Relaxed crystal structures

Mg3ZnSe4 (P-43m), relaxed in r2SCAN:
{"group": "P-43m", "cell": {"a": 5.872}, "sites": [["Mg", "3c", 0, 0.5, 0.5], ["Zn", "1a", 0, 0, 0], ["Se", "4e", 0.2438, 0.2438, 0.2438]]}

Mg3ZnSe4 (Pmn21), relaxed in r2SCAN:
{"group": "Pmn2_1", "cell": {"a": 8.325, "b": 7.206, "c": 6.756}, "sites": [["Zn", "2a", 0, 0.8314, 0], ["Mg", "2a", 0, 0.1619, 0.4978], ["Mg", "4b", 0.2488, 0.3317, -0.0012], ["Se", "2a", 0, 0.8292, 0.3647], ["Se", "2a", 0, 0.1544, 0.8791], ["Se", "4b", 0.2566, 0.3294, 0.3799]]}

AgMg2InSe4 (Cm), relaxed in r2SCAN:
{"group": "Cm", "cell": {"a": 15.518, "b": 4.254, "c": 7.379, "beta": 117.26}, "sites": [["Ag", "2a", 0, 0, 0], ["Mg", "2a", 0.2302, 0, 0.5748], ["Mg", "2a", 0.7395, 0, 0.0932], ["In", "2a", 0.4789, 0, 0.5194], ["Se", "2a", 0.1882, 0, 0.2009], ["Se", "2a", 0.4151, 0, 0.7811], ["Se", "2a", 0.6714, 0, 0.6945], ["Se", "2a", 0.9302, 0, 0.2798]]}

AgMg2InSe4 (Pmn21), relaxed in r2SCAN:
{"group": "Pmn2_1", "cell": {"a": 8.575, "b": 7.29, "c": 6.946}, "sites": [["In", "2a", 0, 0.8266, 0], ["Ag", "2a", 0, 0.1639, 0.5042], ["Mg", "4b", 0.2494, 0.332, -0.0005], ["Se", "2a", 0, 0.8187, 0.3745], ["Se", "2a", 0, 0.166, 0.8873], ["Se", "4b", 0.253, 0.3372, 0.3705]]}

Mg3Hg2Se5 (I-4m2), relaxed in r2SCAN:
{"group": "I-4m2", "cell": {"a": 4.279, "c": 30.007}, "sites": [["Mg", "2a", 0, 0, 0], ["Mg", "4e", 0, 0, 0.4037], ["Hg", "4e", 0, 0, 0.197], ["Se", "2c", 0, 0.5, 0.25], ["Se", "4f", 0, 0.5, 0.0482], ["Se", "4f", 0, 0.5, 0.6437]]}

Mg3Hg2Se5 (Imm2), relaxed in r2SCAN:
{"group": "Imm2", "cell": {"a": 4.292, "b": 21.391, "c": 5.972}, "sites": [["Mg", "2a", 0, 0, 0], ["Mg", "4d", 0, 0.2007, 0.001], ["Hg", "4d", 0, 0.3983, -0.0023], ["Se", "2b", 0, 0.5, 0.7368], ["Se", "4d", 0, 0.1003, 0.765], ["Se", "4d", 0, 0.2959, 0.7385]]}

Mg3Se2S (Cc), relaxed in r2SCAN:
{"group": "Cc", "cell": {"a": 7.153, "b": 12.4, "c": 7.149, "beta": 109.4}, "sites": [["Mg", "4a", 0, 0.0775, 0], ["Mg", "4a", 0.0031, 0.2436, 0.5133], ["Mg", "4a", 0.0177, 0.4162, 0.0139], ["Se", "4a", 0.3812, 0.0838, 0.1339], ["Se", "4a", 0.3823, 0.2524, 0.6336], ["S", "4a", 0.3819, 0.4186, 0.1342]]}

Mg3Se2S (Cmc21), relaxed in r2SCAN:
{"group": "Cmc2_1", "cell": {"a": 12.457, "b": 7.186, "c": 6.681}, "sites": [["S", "4a", 0, 0.3369, 0], ["Se", "8b", 0.3352, 0.331, 0.0004], ["Mg", "4a", 0, 0.3445, 0.3681], ["Mg", "8b", 0.3388, 0.328, 0.3856]]}
